Relaxed structures: LaAl0.5Sc0.5O3/SrHf0.5Sn0.5O3 on Ba0.5Pb0.5Zr0.5Ge0.5O3(001)

Each layer is strained to the substrate's lattice, and an alloy is one ordered cell. In a superlattice, the layers' middles were held while the interfaces relaxed.

Bulk LaAl0.5Sc0.5O3, strained in its (001) plane, started from a⁻a⁻c⁺ tilts (LaAl0.5Sc0.5O3), relaxed in r2SCAN:
{"group": "P2_1/c", "cell": {"a": 5.691, "b": 5.691, "c": 9.579, "beta": 126.45}, "sites": [["Al", "2a", 0, 0, 0], ["La", "4e", 0.2546, 0.0289, 0.7494], ["O", "4e", 0.1603, 0.0167, 0.2381], ["O", "4e", 0.2533, 0.7293, 0.0415], ["O", "4e", 0.3074, 0.2124, 0.0402], ["Sc", "2d", 0.5, 0, 0.5]]}

Bulk LaAl0.5Sc0.5O3, strained in its (001) plane, started from a⁻a⁻c⁻ tilts (LaAl0.5Sc0.5O3), relaxed in r2SCAN:
{"group": "P-1", "cell": {"a": 5.525, "b": 5.554, "c": 5.586, "alpha": 92.52, "beta": 118.38, "gamma": 118.18}, "sites": [["Al", "1a", 0, 0, 0], ["La", "2i", 0.4957, 0.7537, 0.2382], ["O", "2i", 0.0822, 0.2924, 0.8116], ["O", "2i", 0.0937, 0.8156, 0.8014], ["O", "2i", 0.481, 0.2401, 0.3208], ["Sc", "1g", 0, 0.5, 0.5]]}

Bulk SrHf0.5Sn0.5O3, strained in its (001) plane, started from a⁻a⁻c⁺ tilts (SrHf0.5Sn0.5O3), relaxed in r2SCAN:
{"group": "P2_1/c", "cell": {"a": 5.691, "b": 5.691, "c": 9.972, "beta": 124.77}, "sites": [["Hf", "2b", 0.5, 0, 0], ["O", "4e", 0.1804, 0.7146, 0.4679], ["O", "4e", 0.2524, 0.2129, 0.4673], ["O", "4e", 0.311, 0.5119, 0.2496], ["Sn", "2c", 0, 0, 0.5], ["Sr", "4e", 0.245, 0.5247, 0.7496]]}

Bulk SrHf0.5Sn0.5O3, strained in its (001) plane, started from a⁻a⁻c⁻ tilts (SrHf0.5Sn0.5O3), relaxed in r2SCAN:
{"group": "P-1", "cell": {"a": 5.691, "b": 5.691, "c": 5.744, "alpha": 119.52, "beta": 119.58, "gamma": 90.0}, "sites": [["Hf", "1a", 0, 0, 0], ["O", "2i", 0.2039, 0.299, 0.0007], ["O", "2i", 0.2224, 0.2786, 0.5011], ["O", "2i", 0.3217, 0.8198, 0.0499], ["Sn", "1e", 0.5, 0.5, 0], ["Sr", "2i", 0.2441, 0.7434, 0.4956]]}

A superlattice of the two layers (6 Al, 6 Hf, 11 La, 72 O, 5 Sc, 7 Sn and 13 Sr atoms), relaxed in r2SCAN:
120
Lattice="5.691 0 0 0 5.691 0 -0.0135 0 47.8109" pbc="T T T"
O 4.202 1.292 0.287
O 4.389 4.206 0.29
O 0.381 0.073 1.8
La 5.654 2.712 1.877
La 2.841 5.567 1.885
O 2.424 2.918 1.972
O 4.036 1.305 3.518
O 4.367 4.044 3.526
Sc 5.676 0.005 3.819
Al 2.859 2.849 3.841
O 1.319 1.65 4.119
O 1.652 4.391 4.122
O 3.282 2.752 5.677
La 2.812 0.164 5.76
La 0.031 3.013 5.77
O 5.252 5.593 5.855
O 1.205 1.54 7.385
O 1.52 4.482 7.395
Al -0.001 0 7.705
Sc 2.845 2.845 7.705
O 4.17 1.209 8.015
O 4.485 4.151 8.025
O 0.442 0.095 9.54
La 5.661 2.681 9.627
La 2.874 5.527 9.636
O 2.402 2.941 9.723
O 4.05 1.305 11.238
O 4.365 4.054 11.248
Sc -0.001 0 11.558
Al 2.845 2.845 11.558
O 1.324 1.637 11.868
O 1.639 4.386 11.877
O 3.287 2.75 13.392
La 2.815 0.164 13.48
La 0.028 3.01 13.488
O 5.247 5.596 13.576
O 1.196 1.548 15.082
O 1.521 4.49 15.102
Al -0.003 0.008 15.407
Sc 2.844 2.85 15.412
O 4.163 1.205 15.719
O 4.483 4.156 15.732
O 0.438 0.101 17.236
La 5.665 2.701 17.334
O 2.409 2.915 17.414
La 2.878 5.544 17.355
O 4.088 1.368 18.972
O 4.314 4.083 18.966
Sc 0.009 0.001 19.241
Al 2.818 2.843 19.263
O 1.322 1.628 19.549
O 1.555 4.304 19.528
Sr 2.827 0.127 21.125
La 0.019 2.991 21.09
O 3.278 2.795 21.182
O 5.314 5.542 21.264
O 1.172 1.674 22.902
O 1.63 4.461 22.957
Sn 2.846 2.837 23.218
Hf 5.68 5.68 23.26
O 4.033 1.202 23.516
O 4.484 4.026 23.538
O 0.368 0.08 25.304
Sr 5.66 2.692 25.307
O 2.481 2.897 25.272
Sr 2.877 5.529 25.299
O 4.069 1.211 27.065
O 4.471 4.07 27.061
Hf 2.839 2.838 27.332
Sn -0.001 5.687 27.341
O 1.208 1.619 27.612
O 1.617 4.471 27.603
Sr 2.814 0.138 29.389
O 3.193 2.777 29.382
Sr 0.021 2.984 29.385
O 5.333 5.617 29.378
O 1.217 1.634 31.16
O 1.63 4.47 31.165
Hf -0.006 0 31.428
Sn 2.839 2.845 31.428
O 4.048 1.221 31.691
O 4.462 4.057 31.696
O 0.342 0.068 33.479
Sr 5.658 2.705 33.479
O 2.489 2.913 33.473
Sr 2.864 5.551 33.473
O 4.061 1.211 35.256
O 4.474 4.067 35.261
Sn -0.008 0 35.524
Hf 2.837 2.845 35.524
O 1.201 1.624 35.787
O 1.614 4.48 35.792
Sr 2.81 0.14 37.575
O 3.186 2.778 37.575
Sr 0.017 2.986 37.568
O 5.333 5.623 37.568
O 1.208 1.639 39.369
O 1.633 4.475 39.374
Sn 2.837 2.845 39.627
Hf -0.011 5.69 39.645
O 4.036 1.214 39.89
O 4.466 4.047 39.895
O 0.317 0.065 41.706
Sr 5.654 2.706 41.704
O 2.501 2.909 41.682
Sr 2.857 5.555 41.694
O 4.046 1.198 43.503
O 4.476 4.063 43.511
Hf 2.829 2.84 43.726
Sn 5.676 0.001 43.797
O 1.185 1.638 43.999
O 1.619 4.486 44.006
Sr 2.816 0.097 45.82
O 3.18 2.79 45.777
Sr 0.012 2.98 45.815
O 5.346 5.631 45.871
O 1.257 1.502 47.559
O 1.478 4.412 47.573
Al 0.026 0.003 47.727
Sn 2.812 2.84 47.757
